Relaxed structures from a DFT study of HCl adsorbed on bare rutile SnO2(110)

They can include metastable forms and reference structures, such as a clean host or a free molecule. Learned potentials proposed many of the starting structures, and made any amorphous part.

A slab (ClHO96Sn48), relaxed in r2SCAN+rVV10 with the first 72 atoms held:
146
Lattice="11.7086 0 0 4.0184 10.9974 0 0 0 30" pbc="T T F"
O 7.163 0.916 5
O 9.784 2.749 5
O 12.405 4.582 5
O 3.318 6.415 5
O 5.939 8.248 5
O 8.56 10.081 5
Sn 5.852 0 6.164
Sn 8.473 1.833 6.164
Sn 11.095 3.666 6.164
Sn 13.716 5.498 6.164
Sn 4.628 7.331 6.164
Sn 7.25 9.164 6.164
O 9.682 0.104 6.285
O 4.644 1.728 6.286
O 12.303 1.937 6.285
O 7.265 3.561 6.286
O 3.216 3.77 6.285
O 9.886 5.394 6.286
O 5.837 5.603 6.285
O 12.507 7.226 6.286
O 8.458 7.436 6.285
O 3.42 9.059 6.286
O 11.079 9.269 6.285
O 6.041 10.892 6.286
Sn 11.706 0 6.57
Sn 2.619 1.833 6.57
Sn 5.24 3.666 6.57
Sn 7.861 5.498 6.57
Sn 10.482 7.331 6.57
Sn 13.104 9.164 6.57
O 7.163 0.916 7.616
O 9.784 2.749 7.616
O 12.405 4.582 7.616
O 3.318 6.415 7.616
O 5.939 8.248 7.616
O 8.56 10.08 7.616
O 11.706 0 8.556
O 2.619 1.833 8.556
O 5.24 3.666 8.556
O 7.861 5.499 8.556
O 10.482 7.332 8.556
O 13.103 9.165 8.556
Sn 7.163 0.916 9.634
Sn 9.784 2.749 9.634
Sn 12.405 4.582 9.634
Sn 3.317 6.415 9.634
Sn 5.939 8.248 9.634
Sn 8.56 10.081 9.634
O 9.226 0.756 9.745
O 5.099 1.077 9.744
O 11.848 2.589 9.745
O 7.72 2.91 9.744
O 2.76 4.421 9.745
O 10.341 4.743 9.744
O 5.381 6.254 9.745
O 12.962 6.576 9.744
O 8.002 8.087 9.745
O 3.875 8.409 9.744
O 10.623 9.92 9.745
O 6.496 10.242 9.744
Sn 1.308 0.916 9.898
Sn 3.929 2.749 9.898
Sn 6.551 4.582 9.898
Sn 9.172 6.415 9.898
Sn 11.793 8.248 9.898
Sn 14.414 10.081 9.898
O 11.706 0 11.166
O 2.619 1.833 11.166
O 5.24 3.666 11.166
O 7.861 5.498 11.166
O 10.482 7.331 11.166
O 13.104 9.164 11.166
O 7.171 0.905 11.747
O 9.768 2.721 11.725
O 12.403 4.59 11.714
O 3.313 6.421 11.719
O 5.932 8.252 11.714
O 8.592 10.086 11.725
Sn 11.087 3.661 12.965
Sn 13.715 5.496 12.986
Sn 4.631 7.331 12.986
Sn 7.256 9.17 12.965
Sn 5.869 0.013 13.052
O 4.679 1.678 13.148
Sn 8.455 1.821 13.052
O 12.267 1.996 13.129
O 7.299 3.51 13.148
O 3.173 3.829 13.136
O 9.92 5.335 13.112
O 5.796 5.663 13.136
O 8.415 7.49 13.129
O 6.084 10.84 13.112
Sn 0.009 0.004 13.224
O 9.648 0.146 13.184
Sn 7.86 5.497 13.25
O 12.548 7.174 13.15
Sn 10.475 7.322 13.224
O 3.455 9.003 13.151
Sn 13.106 9.16 13.246
O 11.051 9.315 13.184
Sn 2.621 1.833 13.25
Sn 5.24 3.666 13.252
O 9.803 2.773 14.316
O 12.397 4.592 14.325
O 3.315 6.419 14.328
O 5.932 8.259 14.325
O 8.53 10.071 14.316
O 7.156 0.925 14.422
O 10.472 7.253 15.233
O 4.093 10.98 15.233
O 2.604 1.843 15.268
O 5.215 3.702 15.266
O 7.856 5.516 15.268
O 13.145 9.105 15.305
Sn 9.795 2.75 16.297
Sn 12.402 4.591 16.309
Sn 3.327 6.401 16.307
Sn 5.931 8.254 16.309
Sn 8.555 10.071 16.297
O 9.253 0.797 16.432
O 10.575 9.91 16.432
Sn 7.162 0.917 16.516
O 5.092 0.996 16.525
O 7.798 2.888 16.525
O 11.818 2.647 16.587
O 2.71 4.482 16.607
O 10.389 4.693 16.62
O 5.341 6.323 16.607
O 13.008 6.55 16.62
O 7.958 8.135 16.587
Sn 11.729 8.213 16.593
O 3.883 8.357 16.62
Sn 14.468 10.129 16.593
O 6.527 10.18 16.62
Sn 1.327 0.93 16.73
Sn 3.938 2.734 16.711
Sn 6.562 4.569 16.711
Sn 9.152 6.402 16.73
O 2.616 1.855 17.896
O 5.247 3.656 17.87
O 7.841 5.509 17.896
O 10.492 7.346 17.858
O 13.079 9.199 17.884
O 15.708 10.993 17.858
H 12.655 9.805 18.521
Cl 7.31 0.705 18.897

A slab (ClHO96Sn48), relaxed in r2SCAN+rVV10 with the first 72 atoms held:
146
Lattice="11.7086 0 0 4.0184 10.9974 0 0 0 30" pbc="T T F"
O 7.163 0.916 5
O 9.784 2.749 5
O 12.405 4.582 5
O 3.318 6.415 5
O 5.939 8.248 5
O 8.56 10.081 5
Sn 5.852 0 6.164
Sn 8.473 1.833 6.164
Sn 11.095 3.666 6.164
Sn 13.716 5.498 6.164
Sn 4.628 7.331 6.164
Sn 7.25 9.164 6.164
O 9.682 0.104 6.285
O 4.644 1.728 6.286
O 12.303 1.937 6.285
O 7.265 3.561 6.286
O 3.216 3.77 6.285
O 9.886 5.394 6.286
O 5.837 5.603 6.285
O 12.507 7.226 6.286
O 8.458 7.436 6.285
O 3.42 9.059 6.286
O 11.079 9.269 6.285
O 6.041 10.892 6.286
Sn 11.706 0 6.57
Sn 2.619 1.833 6.57
Sn 5.24 3.666 6.57
Sn 7.861 5.498 6.57
Sn 10.482 7.331 6.57
Sn 13.104 9.164 6.57
O 7.163 0.916 7.616
O 9.784 2.749 7.616
O 12.405 4.582 7.616
O 3.318 6.415 7.616
O 5.939 8.248 7.616
O 8.56 10.08 7.616
O 11.706 0 8.556
O 2.619 1.833 8.556
O 5.24 3.666 8.556
O 7.861 5.499 8.556
O 10.482 7.332 8.556
O 13.103 9.165 8.556
Sn 7.163 0.916 9.634
Sn 9.784 2.749 9.634
Sn 12.405 4.582 9.634
Sn 3.317 6.415 9.634
Sn 5.939 8.248 9.634
Sn 8.56 10.081 9.634
O 9.226 0.756 9.745
O 5.099 1.077 9.744
O 11.848 2.589 9.745
O 7.72 2.91 9.744
O 2.76 4.421 9.745
O 10.341 4.743 9.744
O 5.381 6.254 9.745
O 12.962 6.576 9.744
O 8.002 8.087 9.745
O 3.875 8.409 9.744
O 10.623 9.92 9.745
O 6.496 10.242 9.744
Sn 1.308 0.916 9.898
Sn 3.929 2.749 9.898
Sn 6.551 4.582 9.898
Sn 9.172 6.415 9.898
Sn 11.793 8.248 9.898
Sn 14.414 10.081 9.898
O 11.706 0 11.166
O 2.619 1.833 11.166
O 5.24 3.666 11.166
O 7.861 5.498 11.166
O 10.482 7.331 11.166
O 13.104 9.164 11.166
O 7.147 0.887 11.725
O 9.783 2.755 11.714
O 12.401 4.587 11.719
O 3.312 6.418 11.714
O 5.971 8.252 11.725
O 8.569 10.068 11.747
Sn 8.467 1.827 12.965
Sn 11.095 3.662 12.986
Sn 2.01 5.497 12.986
Sn 4.636 7.335 12.965
O 9.647 0.162 13.13
O 4.679 1.676 13.146
O 12.261 1.994 13.136
O 7.3 3.501 13.111
O 3.176 3.829 13.137
O 9.928 5.339 13.149
O 5.794 5.656 13.13
O 12.543 7.168 13.149
O 3.464 9.006 13.111
Sn 7.267 9.176 13.052
O 6.078 10.841 13.146
Sn 9.854 10.985 13.052
Sn 5.24 3.662 13.25
Sn 7.855 5.488 13.224
Sn 10.486 7.326 13.246
O 8.431 7.481 13.185
Sn 13.116 9.167 13.224
O 11.046 9.309 13.184
Sn 2.62 1.832 13.252
Sn 4.019 10.996 13.25
O 7.183 0.939 14.316
O 9.777 2.758 14.325
O 12.403 4.585 14.328
O 3.312 6.425 14.325
O 5.91 8.236 14.316
O 8.555 10.088 14.422
O 7.853 5.417 15.233
O 13.183 9.144 15.233
O 11.694 0.007 15.268
O 2.596 1.865 15.266
O 5.237 3.679 15.268
O 10.526 7.269 15.305
Sn 7.175 0.915 16.297
Sn 9.783 2.756 16.309
Sn 12.416 4.566 16.307
Sn 3.312 6.418 16.309
Sn 5.935 8.236 16.297
O 7.956 8.074 16.431
O 10.652 9.959 16.431
O 5.178 1.052 16.526
Sn 8.562 10.078 16.516
O 6.492 10.158 16.526
O 9.198 0.812 16.585
O 11.799 2.647 16.606
O 7.769 2.857 16.62
O 2.722 4.487 16.605
O 10.388 4.715 16.62
O 5.338 6.3 16.585
Sn 9.11 6.378 16.593
O 12.972 6.522 16.621
O 3.907 8.344 16.621
Sn 11.849 8.293 16.593
Sn 1.319 0.899 16.711
Sn 3.942 2.733 16.711
Sn 6.533 4.566 16.73
Sn 14.435 10.092 16.73
O 11.705 0.02 17.896
O 2.626 1.822 17.87
O 5.221 3.673 17.896
O 7.872 5.51 17.858
O 10.461 7.361 17.884
O 13.089 9.158 17.858
H 10.039 7.965 18.524
Cl 8.712 9.864 18.896

A slab (ClHO96Sn48), relaxed in r2SCAN+rVV10 with the first 72 atoms held:
146
Lattice="11.7086 0 0 4.0184 10.9974 0 0 0 30" pbc="T T F"
O 7.163 0.916 5
O 9.784 2.749 5
O 12.405 4.582 5
O 3.318 6.415 5
O 5.939 8.248 5
O 8.56 10.081 5
Sn 5.852 0 6.164
Sn 8.473 1.833 6.164
Sn 11.095 3.666 6.164
Sn 13.716 5.498 6.164
Sn 4.628 7.331 6.164
Sn 7.25 9.164 6.164
O 9.682 0.104 6.285
O 4.644 1.728 6.286
O 12.303 1.937 6.285
O 7.265 3.561 6.286
O 3.216 3.77 6.285
O 9.886 5.394 6.286
O 5.837 5.603 6.285
O 12.507 7.226 6.286
O 8.458 7.436 6.285
O 3.42 9.059 6.286
O 11.079 9.269 6.285
O 6.041 10.892 6.286
Sn 11.706 0 6.57
Sn 2.619 1.833 6.57
Sn 5.24 3.666 6.57
Sn 7.861 5.498 6.57
Sn 10.482 7.331 6.57
Sn 13.104 9.164 6.57
O 7.163 0.916 7.616
O 9.784 2.749 7.616
O 12.405 4.582 7.616
O 3.318 6.415 7.616
O 5.939 8.248 7.616
O 8.56 10.08 7.616
O 11.706 0 8.556
O 2.619 1.833 8.556
O 5.24 3.666 8.556
O 7.861 5.499 8.556
O 10.482 7.332 8.556
O 13.103 9.165 8.556
Sn 7.163 0.916 9.634
Sn 9.784 2.749 9.634
Sn 12.405 4.582 9.634
Sn 3.317 6.415 9.634
Sn 5.939 8.248 9.634
Sn 8.56 10.081 9.634
O 9.226 0.756 9.745
O 5.099 1.077 9.744
O 11.848 2.589 9.745
O 7.72 2.91 9.744
O 2.76 4.421 9.745
O 10.341 4.743 9.744
O 5.381 6.254 9.745
O 12.962 6.576 9.744
O 8.002 8.087 9.745
O 3.875 8.409 9.744
O 10.623 9.92 9.745
O 6.496 10.242 9.744
Sn 1.308 0.916 9.898
Sn 3.929 2.749 9.898
Sn 6.551 4.582 9.898
Sn 9.172 6.415 9.898
Sn 11.793 8.248 9.898
Sn 14.414 10.081 9.898
O 11.706 0 11.166
O 2.619 1.833 11.166
O 5.24 3.666 11.166
O 7.861 5.498 11.166
O 10.482 7.331 11.166
O 13.104 9.164 11.166
O 7.195 0.921 11.725
O 9.792 2.738 11.747
O 12.389 4.554 11.725
O 3.316 6.422 11.714
O 5.935 8.254 11.719
O 8.554 10.085 11.714
Sn 5.859 0.004 12.965
Sn 13.709 5.493 12.965
Sn 4.628 7.328 12.986
Sn 7.252 9.163 12.986
O 4.688 1.674 13.112
Sn 8.49 1.845 13.052
O 7.301 3.51 13.148
Sn 11.077 3.654 13.052
O 3.18 3.828 13.129
O 9.921 5.342 13.148
O 5.795 5.661 13.135
O 12.542 7.167 13.112
O 8.418 7.495 13.135
O 11.036 9.322 13.128
O 9.655 0.15 13.184
Sn 2.63 1.836 13.224
O 12.269 1.978 13.184
Sn 5.243 3.665 13.25
O 3.461 9.006 13.15
Sn 13.097 9.154 13.224
O 6.077 10.835 13.15
Sn 4.02 10.992 13.246
Sn 7.861 5.498 13.252
Sn 10.482 7.329 13.25
O 7.134 0.904 14.316
O 12.426 4.604 14.316
O 3.311 6.423 14.325
O 5.936 8.251 14.328
O 8.554 10.09 14.325
O 9.779 2.756 14.422
O 2.696 1.815 15.233
O 13.094 9.086 15.233
O 5.226 3.676 15.268
O 7.836 5.534 15.266
O 10.478 7.348 15.268
O 4.058 10.937 15.305
Sn 7.159 0.905 16.297
Sn 12.417 4.582 16.297
Sn 3.316 6.422 16.309
Sn 5.95 8.232 16.307
Sn 8.554 10.085 16.309
O 9.179 0.743 16.433
O 11.875 2.628 16.433
Sn 9.784 2.748 16.516
O 7.715 2.828 16.524
O 10.42 4.72 16.524
Sn 1.364 0.963 16.593
O 5.13 1.014 16.619
O 2.731 4.478 16.588
O 5.332 6.313 16.608
O 13.011 6.524 16.619
O 7.964 8.154 16.608
O 3.921 8.381 16.619
O 10.58 9.967 16.588
Sn 14.352 10.045 16.593
O 6.505 10.188 16.619
Sn 3.949 2.761 16.73
Sn 6.561 4.565 16.711
Sn 9.184 6.4 16.711
Sn 11.775 8.233 16.73
O 11.684 0.032 17.884
O 2.604 1.826 17.858
O 5.239 3.685 17.896
O 7.87 5.486 17.87
O 10.464 7.339 17.896
O 13.115 9.176 17.858
H 11.26 0.639 18.521
Cl 9.933 2.536 18.896

A slab (ClHO96Sn48), relaxed in r2SCAN+rVV10 with the first 72 atoms held:
146
Lattice="11.7086 0 0 4.0184 10.9974 0 0 0 30" pbc="T T F"
O 7.163 0.916 5
O 9.784 2.749 5
O 12.405 4.582 5
O 3.318 6.415 5
O 5.939 8.248 5
O 8.56 10.081 5
Sn 5.852 0 6.164
Sn 8.473 1.833 6.164
Sn 11.095 3.666 6.164
Sn 13.716 5.498 6.164
Sn 4.628 7.331 6.164
Sn 7.25 9.164 6.164
O 9.682 0.104 6.285
O 4.644 1.728 6.286
O 12.303 1.937 6.285
O 7.265 3.561 6.286
O 3.216 3.77 6.285
O 9.886 5.394 6.286
O 5.837 5.603 6.285
O 12.507 7.226 6.286
O 8.458 7.436 6.285
O 3.42 9.059 6.286
O 11.079 9.269 6.285
O 6.041 10.892 6.286
Sn 11.706 0 6.57
Sn 2.619 1.833 6.57
Sn 5.24 3.666 6.57
Sn 7.861 5.498 6.57
Sn 10.482 7.331 6.57
Sn 13.104 9.164 6.57
O 7.163 0.916 7.616
O 9.784 2.749 7.616
O 12.405 4.582 7.616
O 3.318 6.415 7.616
O 5.939 8.248 7.616
O 8.56 10.08 7.616
O 11.706 0 8.556
O 2.619 1.833 8.556
O 5.24 3.666 8.556
O 7.861 5.499 8.556
O 10.482 7.332 8.556
O 13.103 9.165 8.556
Sn 7.163 0.916 9.634
Sn 9.784 2.749 9.634
Sn 12.405 4.582 9.634
Sn 3.317 6.415 9.634
Sn 5.939 8.248 9.634
Sn 8.56 10.081 9.634
O 9.226 0.756 9.745
O 5.099 1.077 9.744
O 11.848 2.589 9.745
O 7.72 2.91 9.744
O 2.76 4.421 9.745
O 10.341 4.743 9.744
O 5.381 6.254 9.745
O 12.962 6.576 9.744
O 8.002 8.087 9.745
O 3.875 8.409 9.744
O 10.623 9.92 9.745
O 6.496 10.242 9.744
Sn 1.308 0.916 9.898
Sn 3.929 2.749 9.898
Sn 6.551 4.582 9.898
Sn 9.172 6.415 9.898
Sn 11.793 8.248 9.898
Sn 14.414 10.081 9.898
O 11.706 0 11.166
O 2.619 1.833 11.166
O 5.24 3.666 11.166
O 7.861 5.498 11.166
O 10.482 7.331 11.166
O 13.104 9.164 11.166
O 7.178 0.945 11.725
O 9.775 2.761 11.747
O 12.372 4.578 11.725
O 3.323 6.412 11.714
O 5.942 8.243 11.719
O 8.561 10.074 11.714
Sn 5.859 0.005 12.965
Sn 13.708 5.494 12.965
Sn 4.625 7.333 12.986
Sn 7.249 9.168 12.986
O 9.647 0.156 13.147
O 4.679 1.67 13.129
Sn 8.49 1.845 13.051
O 12.266 1.988 13.147
Sn 11.077 3.654 13.051
O 3.171 3.824 13.112
O 12.549 7.174 13.129
O 8.416 7.49 13.15
O 3.459 9.001 13.136
O 11.044 9.329 13.111
O 6.083 10.835 13.136
Sn 2.616 1.833 13.25
O 7.298 3.52 13.184
Sn 5.228 3.663 13.224
O 9.913 5.348 13.184
Sn 7.858 5.503 13.246
O 5.8 5.661 13.15
Sn 10.489 7.341 13.224
Sn 11.706 0 13.252
Sn 13.104 9.167 13.25
O 7.142 0.893 14.316
O 12.434 4.593 14.316
O 3.323 6.405 14.324
O 5.941 8.245 14.328
O 8.567 10.072 14.324
O 9.789 2.741 14.421
O 5.162 3.684 15.233
O 10.492 7.411 15.233
O 2.632 1.823 15.268
O 7.819 5.559 15.305
O 13.108 9.148 15.268
O 4.04 10.963 15.266
Sn 7.151 0.916 16.297
Sn 12.409 4.593 16.297
Sn 3.324 6.41 16.309
Sn 5.928 8.263 16.307
Sn 8.562 10.073 16.309
O 7.693 2.869 16.431
O 10.389 4.754 16.431
O 9.148 0.778 16.524
Sn 9.783 2.75 16.515
O 11.853 2.67 16.524
O 5.128 1.02 16.586
O 2.729 4.484 16.619
Sn 6.496 4.535 16.593
O 5.372 6.307 16.619
Sn 9.235 6.45 16.593
O 13.006 6.529 16.586
O 7.956 8.114 16.619
O 3.914 8.342 16.607
O 10.575 9.971 16.62
O 6.546 10.182 16.607
Sn 1.298 0.932 16.711
Sn 3.91 2.737 16.73
Sn 11.812 8.262 16.73
Sn 14.402 10.095 16.711
O 11.699 0.01 17.87
O 2.621 1.812 17.896
O 5.256 3.671 17.858
O 7.885 5.465 17.883
O 10.472 7.318 17.858
O 13.123 9.155 17.896
H 8.307 4.861 18.523
Cl 9.635 2.961 18.895

A slab (ClHO96Sn48), relaxed in r2SCAN+rVV10 with the first 72 atoms held:
146
Lattice="11.7086 0 0 4.0184 10.9974 0 0 0 30" pbc="T T F"
O 7.163 0.916 5
O 9.784 2.749 5
O 12.405 4.582 5
O 3.318 6.415 5
O 5.939 8.248 5
O 8.56 10.081 5
Sn 5.852 0 6.164
Sn 8.473 1.833 6.164
Sn 11.095 3.666 6.164
Sn 13.716 5.498 6.164
Sn 4.628 7.331 6.164
Sn 7.25 9.164 6.164
O 9.682 0.104 6.285
O 4.644 1.728 6.286
O 12.303 1.937 6.285
O 7.265 3.561 6.286
O 3.216 3.77 6.285
O 9.886 5.394 6.286
O 5.837 5.603 6.285
O 12.507 7.226 6.286
O 8.458 7.436 6.285
O 3.42 9.059 6.286
O 11.079 9.269 6.285
O 6.041 10.892 6.286
Sn 11.706 0 6.57
Sn 2.619 1.833 6.57
Sn 5.24 3.666 6.57
Sn 7.861 5.498 6.57
Sn 10.482 7.331 6.57
Sn 13.104 9.164 6.57
O 7.163 0.916 7.616
O 9.784 2.749 7.616
O 12.405 4.582 7.616
O 3.318 6.415 7.616
O 5.939 8.248 7.616
O 8.56 10.08 7.616
O 11.706 0 8.556
O 2.619 1.833 8.556
O 5.24 3.666 8.556
O 7.861 5.499 8.556
O 10.482 7.332 8.556
O 13.103 9.165 8.556
Sn 7.163 0.916 9.634
Sn 9.784 2.749 9.634
Sn 12.405 4.582 9.634
Sn 3.317 6.415 9.634
Sn 5.939 8.248 9.634
Sn 8.56 10.081 9.634
O 9.226 0.756 9.745
O 5.099 1.077 9.744
O 11.848 2.589 9.745
O 7.72 2.91 9.744
O 2.76 4.421 9.745
O 10.341 4.743 9.744
O 5.381 6.254 9.745
O 12.962 6.576 9.744
O 8.002 8.087 9.745
O 3.875 8.409 9.744
O 10.623 9.92 9.745
O 6.496 10.242 9.744
Sn 1.308 0.916 9.898
Sn 3.929 2.749 9.898
Sn 6.551 4.582 9.898
Sn 9.172 6.415 9.898
Sn 11.793 8.248 9.898
Sn 14.414 10.081 9.898
O 11.706 0 11.166
O 2.619 1.833 11.166
O 5.24 3.666 11.166
O 7.861 5.498 11.166
O 10.482 7.331 11.166
O 13.104 9.164 11.166
O 7.166 0.916 11.714
O 9.785 2.747 11.719
O 12.404 4.579 11.714
O 3.33 6.447 11.725
O 5.928 8.263 11.747
O 8.525 10.079 11.725
Sn 5.842 0 12.965
Sn 8.467 1.838 12.986
Sn 11.091 3.673 12.986
Sn 13.719 5.508 12.965
O 9.643 0.167 13.149
O 4.683 1.679 13.131
O 12.258 1.996 13.149
O 7.301 3.506 13.138
O 3.177 3.834 13.11
O 9.925 5.34 13.138
O 5.799 5.659 13.146
O 12.539 7.173 13.131
Sn 4.642 7.348 13.051
O 8.418 7.491 13.146
Sn 7.229 9.157 13.052
O 11.032 9.327 13.11
Sn 11.7 0.009 13.246
Sn 2.623 1.847 13.224
Sn 5.238 3.673 13.25
O 3.45 9.023 13.186
Sn 13.089 9.166 13.224
O 6.065 10.851 13.186
Sn 7.858 5.503 13.252
Sn 10.476 7.336 13.25
O 7.165 0.911 14.325
O 9.783 2.751 14.328
O 12.409 4.578 14.325
O 3.294 6.397 14.316
O 8.585 10.097 14.316
O 5.941 8.245 14.421
O 2.623 1.92 15.233
O 13.02 9.19 15.233
O 11.659 0.068 15.305
O 5.239 3.658 15.268
O 7.88 5.471 15.266
O 10.49 7.33 15.268
Sn 7.163 0.921 16.309
Sn 9.767 2.773 16.307
Sn 12.401 4.583 16.309
Sn 3.3 6.424 16.297
Sn 8.558 10.101 16.297
O 3.841 8.377 16.43
O 6.537 10.262 16.43
O 5.296 6.286 16.526
O 8.002 8.178 16.526
Sn 5.932 8.258 16.515
O 9.211 0.817 16.619
Sn 1.365 0.961 16.592
O 5.136 1.039 16.586
O 11.795 2.624 16.619
O 7.753 2.852 16.607
O 2.705 4.481 16.62
O 10.385 4.692 16.607
O 12.985 6.527 16.586
O 10.586 9.992 16.62
Sn 14.353 10.043 16.592
Sn 3.942 2.772 16.73
Sn 6.532 4.606 16.711
Sn 9.156 6.44 16.711
Sn 11.767 8.244 16.73
O 2.602 1.829 17.858
O 5.252 3.666 17.896
O 7.847 5.519 17.87
O 10.478 7.32 17.896
O 13.113 9.179 17.858
O 4.032 10.974 17.883
H 4.455 10.37 18.523
Cl 5.783 8.471 18.895
